Relaxed structures: Fm-3m Al(100) on P4/nmm CaHCl(001)

9 cells of Al(100) on 5 of CaHCl(001), with [01-1] along [120]; the film is strained by +0.9% and +0.9% in the plane and −0.9% along its normal. The learned potential PET-MAD placed the film on the substrate, for up to three pairs of terminations. DFT then relaxed up to 6 Å on each side of the interface, with the rest of the substrate held and the rest of the film rigid, and the same atoms of each slab alone.

The interface (Al54Ca30Cl30H30), relaxed in r2SCAN+rVV10:
144
Lattice="3.8077 7.6155 0 -7.6155 3.8077 0 0 0 46.08" pbc="T T F"
Cl -5.71 3.813 7.117
Cl -1.902 3.813 7.117
Cl 1.905 3.813 7.117
Cl -1.902 7.621 7.117
Cl 1.905 7.621 7.117
Ca -3.806 1.907 8.265
Ca 0.002 1.907 8.265
Ca -3.806 5.715 8.265
Ca 0.002 5.715 8.265
Ca -3.806 9.522 8.265
H -0.001 0.002 9.575
H -1.905 1.907 9.574
H -3.809 3.809 9.575
H -0.001 3.809 9.575
H -5.713 5.715 9.574
H -1.905 5.715 9.574
H 1.902 5.715 9.574
H -3.809 7.617 9.575
H -0.001 7.617 9.575
H -1.905 9.523 9.574
Ca -5.714 3.81 10.886
Ca -1.906 3.811 10.886
Ca 1.901 3.81 10.886
Ca -1.906 7.618 10.886
Ca 1.901 7.618 10.886
Cl -3.808 1.904 11.945
Cl 0 1.904 11.945
Cl -3.808 5.712 11.945
Cl 0 5.712 11.945
Cl -3.808 9.519 11.945
Cl -5.712 3.808 13.989
Cl -1.904 3.808 13.989
Cl 1.904 3.808 13.989
Cl -1.904 7.615 13.989
Cl 1.904 7.615 13.989
Ca -3.808 1.904 15.049
Ca 0 1.904 15.049
Ca -3.808 5.712 15.049
Ca 0 5.712 15.049
Ca -3.808 9.519 15.049
H 0 0 16.371
H -1.904 1.904 16.371
H -3.808 3.808 16.371
H 0 3.808 16.371
H -5.712 5.712 16.371
H -1.904 5.712 16.371
H 1.904 5.712 16.371
H -3.808 7.615 16.371
H 0 7.615 16.371
H -1.904 9.519 16.371
Ca -5.712 3.808 17.693
Ca -1.904 3.808 17.693
Ca 1.904 3.808 17.693
Ca -1.904 7.615 17.693
Ca 1.904 7.615 17.693
Cl -3.808 1.904 18.753
Cl 0 1.904 18.753
Cl -3.808 5.712 18.753
Cl 0 5.712 18.753
Cl -3.808 9.519 18.753
Cl -5.712 3.808 20.797
Cl -1.904 3.808 20.797
Cl 1.904 3.808 20.797
Cl -1.904 7.615 20.797
Cl 1.904 7.615 20.797
Ca -3.807 1.904 21.847
Ca 0 1.904 21.847
Ca -3.808 5.711 21.847
Ca -0.001 5.711 21.847
Ca -3.807 9.519 21.846
H -5.712 5.711 23.15
H 1.904 5.711 23.149
H -3.807 7.615 23.149
H 0 7.615 23.15
H 0 0 23.15
H -1.903 1.904 23.152
H -3.807 3.807 23.152
H -0.001 3.808 23.152
H -1.904 5.711 23.152
H -1.904 9.519 23.15
Ca -5.712 3.807 24.45
Ca 1.905 3.808 24.447
Ca -1.904 7.616 24.449
Ca 1.905 7.614 24.448
Ca -1.904 3.808 24.453
Cl 0.002 1.902 25.565
Cl -3.808 5.714 25.564
Cl 0.003 5.712 25.564
Cl -3.808 9.519 25.556
Cl -0.001 9.517 25.565
Al 0.614 2.529 29.044
Al -1.935 3.793 29.041
Al 1.873 5.046 29.043
Al -4.487 5.054 29.043
Al -0.674 6.343 29.044
Al -3.192 7.602 29.044
Al 3.125 7.599 29.043
Al 0.608 8.857 29.044
Al -1.937 10.153 29.043
Al -1.301 1.889 30.987
Al -3.839 3.157 30.987
Al -6.381 4.426 30.994
Al -0.033 4.428 30.987
Al -2.572 5.695 30.987
Al -5.107 6.965 30.994
Al 1.237 6.963 30.994
Al -1.302 8.237 30.995
Al -3.84 9.504 30.988
Al 0.601 2.525 32.905
Al -1.936 3.792 32.906
Al -4.473 5.059 32.905
Al 1.873 5.06 32.906
Al -0.669 6.329 32.905
Al -3.204 7.6 32.906
Al 3.14 7.599 32.906
Al 0.605 8.87 32.905
Al -1.937 10.14 32.906
Al -1.301 1.888 34.957
Al -3.84 3.157 34.957
Al -6.378 4.427 34.957
Al -0.032 4.427 34.957
Al -2.571 5.696 34.957
Al -5.109 6.965 34.957
Al 1.237 6.965 34.957
Al -1.301 8.234 34.957
Al -3.84 9.504 34.957
Al 0.603 2.523 36.956
Al -1.936 3.792 36.956
Al -4.474 5.061 36.956
Al 1.872 5.061 36.956
Al -0.667 6.331 36.956
Al -3.205 7.6 36.956
Al 3.141 7.6 36.956
Al 0.603 8.869 36.956
Al -1.936 10.138 36.956
Al -1.301 1.887 38.972
Al -3.839 3.156 38.972
Al -6.378 4.425 38.972
Al -0.031 4.425 38.972
Al -2.57 5.694 38.972
Al -5.108 6.963 38.972
Al 1.238 6.963 38.972
Al -1.301 8.233 38.972
Al -3.839 9.502 38.972

The strained slab of Fm-3m Al(100) alone (Al54), relaxed in r2SCAN+rVV10:
54
Lattice="3.8077 7.6155 0 -7.6155 3.8077 0 0 0 23.04" pbc="T T F"
Al 0.604 2.524 6.631
Al -1.935 3.793 6.631
Al -4.473 5.062 6.631
Al 1.873 5.062 6.631
Al -0.665 6.331 6.631
Al -3.204 7.601 6.631
Al 3.142 7.601 6.631
Al 0.604 8.87 6.631
Al -1.935 10.139 6.631
Al -1.3 1.889 8.572
Al -3.839 3.158 8.572
Al -6.377 4.428 8.572
Al -0.031 4.428 8.572
Al -2.569 5.697 8.572
Al -5.108 6.966 8.572
Al 1.238 6.966 8.572
Al -1.3 8.235 8.572
Al -3.839 9.504 8.572
Al 0.604 2.524 10.482
Al -1.935 3.793 10.482
Al -4.473 5.062 10.482
Al 1.873 5.062 10.482
Al -0.665 6.331 10.482
Al -3.204 7.601 10.482
Al 3.142 7.601 10.482
Al 0.604 8.87 10.481
Al -1.935 10.139 10.482
Al -1.3 1.889 12.522
Al -3.839 3.158 12.522
Al -6.377 4.427 12.522
Al -0.031 4.427 12.522
Al -2.569 5.697 12.522
Al -5.108 6.966 12.522
Al 1.238 6.966 12.522
Al -1.3 8.235 12.522
Al -3.839 9.504 12.522
Al 0.604 2.524 14.521
Al -1.935 3.793 14.521
Al -4.473 5.062 14.521
Al 1.873 5.062 14.521
Al -0.665 6.331 14.521
Al -3.204 7.601 14.521
Al 3.142 7.601 14.521
Al 0.604 8.87 14.521
Al -1.935 10.139 14.521
Al -1.299 1.887 16.537
Al -3.838 3.156 16.537
Al -6.376 4.426 16.537
Al -0.03 4.426 16.537
Al -2.569 5.695 16.537
Al -5.107 6.964 16.537
Al 1.239 6.964 16.537
Al -1.299 8.233 16.537
Al -3.838 9.503 16.537
